Relaxed crystal structures

TiO2(CO2) (R-3m), relaxed in r2SCAN+rVV10:
{"group": "R-3m", "cell": {"a": 3, "c": 30.687}, "sites": [["Ti", "3a", 0, 0, 0], ["C", "3b", 0, 0, 0.5], ["O", "6c", 0, 0, 0.3641], ["O", "6c", 0, 0, 0.4621]]}

TiO2(CO2) (Imma), relaxed in r2SCAN+rVV10:
{"group": "Imma", "cell": {"a": 6.098, "b": 3.726, "c": 12.432}, "sites": [["Ti", "4e", 0, 0.25, 0.0975], ["O", "4e", 0, 0.25, 0.9336], ["O", "4e", 0, 0.25, 0.2492], ["C", "4e", 0, 0.25, 0.3532], ["O", "8i", 0.179, 0.25, 0.4045]]}

TiO2(CO2) (P-1), relaxed in r2SCAN+rVV10:
{"group": "P-1", "cell": {"a": 3.751, "b": 5.424, "c": 50.435, "alpha": 92.19, "beta": 92.84, "gamma": 110.45}, "sites": [["Ti", "2i", 0.334, 0.1074, 0.0435], ["Ti", "2i", 0.5958, 0.6585, 0.0267], ["Ti", "2i", 0.2637, 0.8738, 0.1131], ["Ti", "2i", 0.5247, 0.422, 0.0972], ["Ti", "2i", 0.1976, 0.6493, 0.1826], ["Ti", "2i", 0.4546, 0.1846, 0.1688], ["O", "2i", 0.7933, 0.0304, 0.0412], ["O", "2i", 0.1359, 0.7342, 0.029], ["O", "2i", 0.5238, 0.4712, 0.0586], ["O", "2i", 0.405, 0.2925, 0.0116], ["O", "2i", 0.7217, 0.7934, 0.1114], ["O", "2i", 1.064, 0.4966, 0.0992], ["O", "2i", 0.4507, 0.2303, 0.1289], ["O", "2i", 0.333, 0.055, 0.0817], ["O", "2i", 0.6502, 0.5521, 0.1851], ["O", "2i", 0.9926, 0.2596, 0.1691], ["O", "2i", 0.3747, 0.9822, 0.1985], ["O", "2i", 0.2558, 0.8079, 0.1517], ["C", "2i", 0.0288, 0.2306, 0.2353], ["O", "2i", -0.0507, 0.0336, 0.2456], ["O", "2i", 1.1133, 0.436, 0.2261], ["C", "2i", 0.5716, 0.6801, 0.2844], ["O", "2i", 0.6366, 0.4981, 0.2762], ["O", "2i", 0.5056, 0.8614, 0.2925], ["C", "2i", 0.1041, 0.1757, 0.3324], ["O", "2i", 0.1188, -0.0219, 0.3395], ["O", "2i", 0.0897, 0.3734, 0.3253], ["C", "2i", 0.6408, 0.6887, 0.3805], ["O", "2i", 0.6744, 0.4879, 0.3752], ["O", "2i", 0.6063, 0.8888, 0.3858], ["C", "2i", 0.1849, 0.211, 0.4284], ["O", "2i", 0.2122, 0.008, 0.4319], ["O", "2i", 0.1585, 0.4146, 0.4248], ["C", "2i", 0.723, 0.7299, 0.4762], ["O", "2i", 0.7503, 0.5227, 0.4749], ["O", "2i", 0.6944, 0.9361, 0.4774]]}

TiO2(CO2) (P212121), relaxed in r2SCAN+rVV10:
{"group": "P2_12_12_1", "cell": {"a": 8.19, "b": 8.716, "c": 3.781}, "sites": [["Ti", "4a", 0.3877, 0.0242, 0.9612], ["O", "4a", 0.1448, 0.9869, 0.9439], ["O", "4a", 0.3055, 0.2426, 1.0097], ["O", "4a", 0.1003, 0.2, 0.3957], ["C", "4a", 0.1739, 0.2818, 0.1625], ["O", "4a", 0.1082, 0.4118, 0.0771]]}

TiO2(CO2) (Pnma), relaxed in r2SCAN+rVV10:
{"group": "Pnma", "cell": {"a": 3.746, "b": 6.09, "c": 11.606}, "sites": [["Ti", "4c", 0.1673, 0.25, 0.1468], ["C", "4c", 0.4327, 0.25, 0.6054], ["O", "4c", 0.1432, 0.25, 0.9833], ["O", "4c", 0.1618, 0.25, 0.322], ["O", "8d", 0.1716, 0.5711, 0.1492]]}

TiO2(CO2) (P212121), relaxed in r2SCAN+rVV10:
{"group": "P2_12_12_1", "cell": {"a": 6.385, "b": 10.71, "c": 3.757}, "sites": [["Ti", "4a", 0.4258, 0.9604, 0.0664], ["O", "4a", 0.1303, 0.0236, 0.0753], ["O", "4a", 0.5378, 0.1335, 0.1142], ["O", "4a", 0.7979, 0.1006, 0.4949], ["O", "4a", 0.6797, 0.2908, 0.4122], ["C", "4a", 0.6698, 0.1757, 0.3371]]}

TiO2(CO2) (Fdd2), relaxed in r2SCAN+rVV10:
{"group": "Fdd2", "cell": {"a": 13.957, "b": 20.854, "c": 3.722}, "sites": [["Ti", "16b", 0.8298, 0.977, 0], ["O", "16b", 0.6964, 0.0166, -0.0025], ["O", "16b", 0.8872, 0.0642, -0.0055], ["O", "16b", 0.0454, 0.0569, -0.0092], ["O", "16b", 0.9758, 0.1407, 0.7471], ["C", "16b", 0.9682, 0.0876, 0.9109]]}

TiO2(CO2) (C2), relaxed in r2SCAN+rVV10:
{"group": "C2", "cell": {"a": 5.274, "b": 5.328, "c": 71.78, "beta": 92.71}, "sites": [["Ti", "2a", 0, 0, 0], ["Ti", "4c", 0.7716, 0.25, 0.0336], ["Ti", "4c", 0.0432, 0.5, 0.0672], ["Ti", "4c", 0.3148, 0.25, 0.1008], ["Ti", "4c", 0.0866, 0, 0.1344], ["Ti", "4c", 0.8556, 0.2534, 0.1681], ["Ti", "4c", 0.1361, 0.4923, 0.2008], ["O", "4c", 0.7537, 0.25, 0.0058], ["O", "4c", 0.0179, 0, 0.0278], ["O", "4c", 0.0254, 0.5, 0.0394], ["O", "4c", 0.7895, 0.25, 0.0614], ["O", "4c", 0.297, 0.25, 0.073], ["O", "4c", 0.061, 0.5, 0.095], ["O", "4c", 0.0684, 0.0002, 0.1066], ["O", "4c", 0.333, 0.2497, 0.1286], ["O", "4c", 0.8401, 0.2495, 0.1403], ["O", "4c", 0.1062, 0, 0.1621], ["O", "4c", 0.1247, 0.4882, 0.1739], ["O", "4c", 0.8545, 0.2722, 0.1955], ["O", "4c", 0.3708, 0.2762, 0.2081], ["C", "4c", 0.837, 0.4402, 0.243], ["O", "4c", 0.6552, 0.4467, 0.2514], ["O", "4c", 0.0233, 0.429, 0.235], ["C", "4c", 0.8616, -0.0517, 0.2857], ["O", "4c", 0.0462, -0.0518, 0.2952], ["O", "4c", 0.677, -0.0515, 0.2763], ["C", "4c", 0.89, 0.4486, 0.3285], ["O", "4c", 0.7197, 0.4487, 0.3382], ["O", "4c", 0.0603, 0.4485, 0.3189], ["C", "4c", 0.9174, -0.051, 0.3714], ["O", "4c", 0.0998, -0.0509, 0.3811], ["O", "4c", 0.735, -0.051, 0.3617], ["C", "4c", 0.9449, 0.4493, 0.4143], ["O", "4c", 0.7751, 0.4494, 0.424], ["O", "4c", 0.1148, 0.4493, 0.4046], ["C", "4c", 0.9725, -0.0505, 0.4571], ["O", "4c", 0.1548, -0.0505, 0.4668], ["O", "4c", 0.7901, -0.0505, 0.4474], ["C", "2b", 0, 0.4496, 0.5], ["O", "4c", 0.1699, 0.4496, 0.4903]]}

TiO2(CO2) (P-1), relaxed in r2SCAN+rVV10:
{"group": "P-1", "cell": {"a": 6.006, "b": 3.75, "c": 6.401, "alpha": 84.65, "beta": 115.33, "gamma": 89.2}, "sites": [["Ti", "2i", 0.1115, 0.2216, 0.2069], ["O", "2i", 0.0799, 0.7237, 0.1442], ["C", "2i", 0.6403, 0.0854, 0.2933], ["O", "2i", 0.8171, 0.2061, 0.2539], ["O", "2i", 0.3151, 0.1598, 0.5355], ["O", "2i", 0.422, 0.2099, 0.1655]]}

TiO2(CO2) (P21/c), relaxed in r2SCAN+rVV10:
{"group": "P2_1/c", "cell": {"a": 6.014, "b": 3.763, "c": 12.669, "beta": 116.22}, "sites": [["Ti", "4e", 0.113, 0.1805, 0.354], ["C", "4e", 0.3608, 0.5579, 0.1046], ["O", "4e", 0.0827, 0.6691, 0.3231], ["O", "4e", 0.1819, 0.6679, 0.1235], ["O", "4e", 0.3192, 0.1651, 0.5201], ["O", "4e", 0.4225, 0.172, 0.3326]]}

TiO2(CO2) (Pbca), relaxed in r2SCAN+rVV10:
{"group": "Pbca", "cell": {"a": 5.605, "b": 8.999, "c": 9.752}, "sites": [["Ti", "8c", 0.0337, 0.1763, 0.0825], ["C", "8c", 0.1821, 0.5308, 0.8304], ["O", "8c", 0.0467, 0.6406, 0.8104], ["O", "8c", 0.1618, 0.0259, 0.9285], ["O", "8c", 0.1853, 0.7404, 0.5394], ["O", "8c", 0.1768, 0.0863, 0.2559]]}
